Relaxed crystal structures

Ba7Hf4O15 (I4/mmm), relaxed in r2SCAN+rVV10:
{"group": "I4/mmm", "cell": {"a": 4.141, "c": 49.171}, "sites": [["Ba", "2b", 0, 0, 0.5], ["Ba", "4e", 0, 0, 0.4153], ["Ba", "4e", 0, 0, 0.3321], ["Ba", "4e", 0, 0, 0.2233], ["Hf", "4e", 0, 0, 0.0425], ["Hf", "4e", 0, 0, 0.1279], ["O", "2a", 0, 0, 0], ["O", "8g", 0, 0.5, 0.0425], ["O", "8g", 0, 0.5, 0.1275], ["O", "4e", 0, 0, 0.085], ["O", "4e", 0, 0, 0.1702], ["O", "4e", 0, 0, 0.2773]]}

Ba4Hf3O8(O2)2 (C2/m), relaxed in r2SCAN+rVV10:
{"group": "C2/m", "cell": {"a": 32.914, "b": 4.159, "c": 4.148, "beta": 93.76}, "sites": [["Ba", "4i", 0.564, 0, 0.5329], ["Ba", "4i", 0.6955, 0, 0.6036], ["Hf", "2a", 0, 0, 0], ["Hf", "4i", 0.1261, 0, 0.0655], ["O", "2b", 0, 0.5, 0], ["O", "2c", 0, 0, 0.5], ["O", "4i", 0.0635, 0, 0.0335], ["O", "4i", 0.1288, 0, 0.5648], ["O", "4i", 0.6251, 0, 0.0629], ["O", "4i", 0.1905, 0, 0.0577], ["O", "4i", 0.2252, 0, 0.2967]]}

Ba6Hf3O10(O2)2 (C2/m), relaxed in r2SCAN+rVV10:
{"group": "C2/m", "cell": {"a": 43.541, "b": 4.125, "c": 4.127, "beta": 93.79}, "sites": [["Ba", "4i", 0.5477, 0, 0.5331], ["Ba", "4i", 0.6408, 0, 0.5978], ["Ba", "4i", 0.2102, 0, 0.1444], ["Hf", "2a", 0, 0, 0], ["Hf", "4i", 0.097, 0, 0.0674], ["O", "2b", 0, 0.5, 0], ["O", "2c", 0, 0, 0.5], ["O", "4i", 0.0482, 0, 0.0338], ["O", "4i", 0.0961, 0, 0.5666], ["O", "4i", 0.5961, 0, 0.0649], ["O", "4i", 0.1451, 0, 0.103], ["O", "4i", 0.6983, 0, 0.6471], ["O", "4i", 0.7305, 0, 0.7783]]}

Ba5Hf3O10(O2) (P2/m), relaxed in r2SCAN+rVV10:
{"group": "P2/m", "cell": {"a": 4.139, "b": 4.139, "c": 18.495, "beta": 90.48}, "sites": [["Ba", "2n", 0.5042, 0.5, 0.1117], ["Ba", "2n", 0.512, 0.5, 0.3286], ["Ba", "1c", 0, 0, 0.5], ["Hf", "1a", 0, 0, 0], ["Hf", "2m", 0.0086, 0, 0.2277], ["O", "1b", 0, 0.5, 0], ["O", "1d", 0.5, 0, 0], ["O", "2m", 0.0042, 0, 0.113], ["O", "2m", 0.5086, 0, 0.225], ["O", "2n", 0.0097, 0.5, 0.2252], ["O", "2m", 0.0122, 0, 0.3406], ["O", "2n", 0.5439, 0.5, 0.462]]}

BaO2 (Pnma), relaxed in r2SCAN+rVV10:
{"group": "Pnma", "cell": {"a": 8.539, "b": 5.341, "c": 4.3}, "sites": [["Ba", "4c", 0.1234, 0.25, 0.1577], ["O", "4c", 0.3108, 0.25, 0.603], ["O", "4c", 0.4274, 0.25, 0.8534]]}

Ba4Hf3O8(O2)2 (C2/c), relaxed in r2SCAN+rVV10:
{"group": "C2/c", "cell": {"a": 32.867, "b": 4.162, "c": 8.316, "beta": 95.71}, "sites": [["Ba", "8f", 0.0645, 0.4997, 0.2765], ["Ba", "8f", 0.1984, 0.5868, 0.3456], ["Hf", "4a", 0, 0, 0], ["Hf", "8f", 0.1264, -0.0065, 0.0526], ["O", "4b", 0, 0.5, 0], ["O", "4e", 0, -0.0001, 0.25], ["O", "8f", 0.0637, -0.0083, 0.0243], ["O", "8f", 0.1275, 0.4888, 0.0472], ["O", "8f", 0.1272, -0.001, 0.299], ["O", "8f", 0.2203, 0.1292, 0.1531], ["O", "8f", 0.1916, 0.9149, 0.0582]]}

Ba6Hf3O10(O2)2 (C2/c), relaxed in r2SCAN+rVV10:
{"group": "C2/c", "cell": {"a": 41.01, "b": 4.184, "c": 8.356, "beta": 95.63}, "sites": [["Ba", "8f", 0.0505, 0.5, 0.2743], ["Ba", "8f", 0.1499, 0.4995, 0.322], ["Ba", "8f", 0.2169, 0.9028, 0.1045], ["Hf", "4a", 0, 0, 0], ["Hf", "8f", 0.1025, -0.0025, 0.0493], ["O", "4b", 0, 0.5, 0], ["O", "4e", 0, 0, 0.25], ["O", "8f", 0.0509, -0.0035, 0.0245], ["O", "8f", 0.1019, 0.4959, 0.049], ["O", "8f", 0.1019, 0, 0.2991], ["O", "8f", 0.153, -0.02, 0.0738], ["O", "8f", 0.2153, 0.3612, 0.2947], ["O", "8f", 0.216, 0.6255, 0.4089]]}

Ba6Ti3O10(O2)2 (C2/c), relaxed in r2SCAN+rVV10:
{"group": "C2/c", "cell": {"a": 39.936, "b": 4.087, "c": 8.151, "beta": 95.74}, "sites": [["Ba", "8f", 0.0486, 0.4986, 0.2711], ["Ba", "8f", 0.1458, 0.4942, 0.316], ["Ba", "8f", 0.2152, 0.8947, 0.1037], ["Ti", "4a", 0, 0, 0], ["Ti", "8f", 0.0996, 0.0209, 0.0361], ["O", "4b", 0, 0.5, 0], ["O", "4e", 0, -0.0001, 0.25], ["O", "8f", 0.0492, -0.0066, 0.0261], ["O", "8f", 0.0992, 0.4796, 0.049], ["O", "8f", 0.0991, -0.0002, 0.3058], ["O", "8f", 0.1477, 0.9793, 0.076], ["O", "8f", 0.2146, 0.3582, 0.2944], ["O", "8f", 0.2148, 0.6309, 0.4086]]}

Ba7Hf4O13(O2)2 (C2/c), relaxed in r2SCAN+rVV10:
{"group": "C2/c", "cell": {"a": 49.31, "b": 4.18, "c": 8.351, "beta": 94.69}, "sites": [["Ba", "4e", 0, 0.5, 0.25], ["Ba", "8f", 0.0842, 0.5, 0.2907], ["Ba", "8f", 0.1668, 0.4994, 0.3303], ["Ba", "8f", 0.2225, 0.9024, 0.1074], ["Hf", "8f", 0.0424, -0.0005, 0.0205], ["Hf", "8f", 0.1275, -0.0026, 0.0615], ["O", "4a", 0, 0, 0], ["O", "8f", 0.0423, 0.4993, 0.0204], ["O", "8f", 0.0423, 0, 0.2704], ["O", "8f", 0.0846, -0.004, 0.0409], ["O", "8f", 0.1269, 0.4958, 0.0613], ["O", "8f", 0.1269, 0, 0.3113], ["O", "8f", 0.1694, -0.0202, 0.0819], ["O", "8f", 0.2211, 0.3608, 0.2979], ["O", "8f", 0.2217, 0.6254, 0.412]]}

Ba7Hf4O13(O2)2 (P21/c), relaxed in r2SCAN+rVV10:
{"group": "P2_1/c", "cell": {"a": 25.952, "b": 5.853, "c": 5.849, "beta": 95.43}, "sites": [["Ba", "2c", 0, 0, 0.5], ["Ba", "4e", 0.1608, 0.4999, 0.0675], ["Ba", "4e", 0.3173, 0.4992, 0.1331], ["Ba", "4e", 0.4335, -0.0107, 0.18], ["Hf", "4e", 0.081, -0.0001, 0.034], ["Hf", "4e", 0.2438, 0, 0.1023], ["O", "2a", 0, 0, 0], ["O", "4e", 0.0809, 0.25, 0.2839], ["O", "4e", 0.0808, 0.75, 0.2839], ["O", "4e", 0.1618, -0.0006, 0.0681], ["O", "4e", 0.2421, 0.2504, 0.3512], ["O", "4e", 0.2424, 0.7494, 0.3511], ["O", "4e", 0.3244, 0.001, 0.1372], ["O", "4e", 0.4142, 0.5089, 0.1793], ["O", "4e", 0.4684, 0.5618, 0.2563]]}
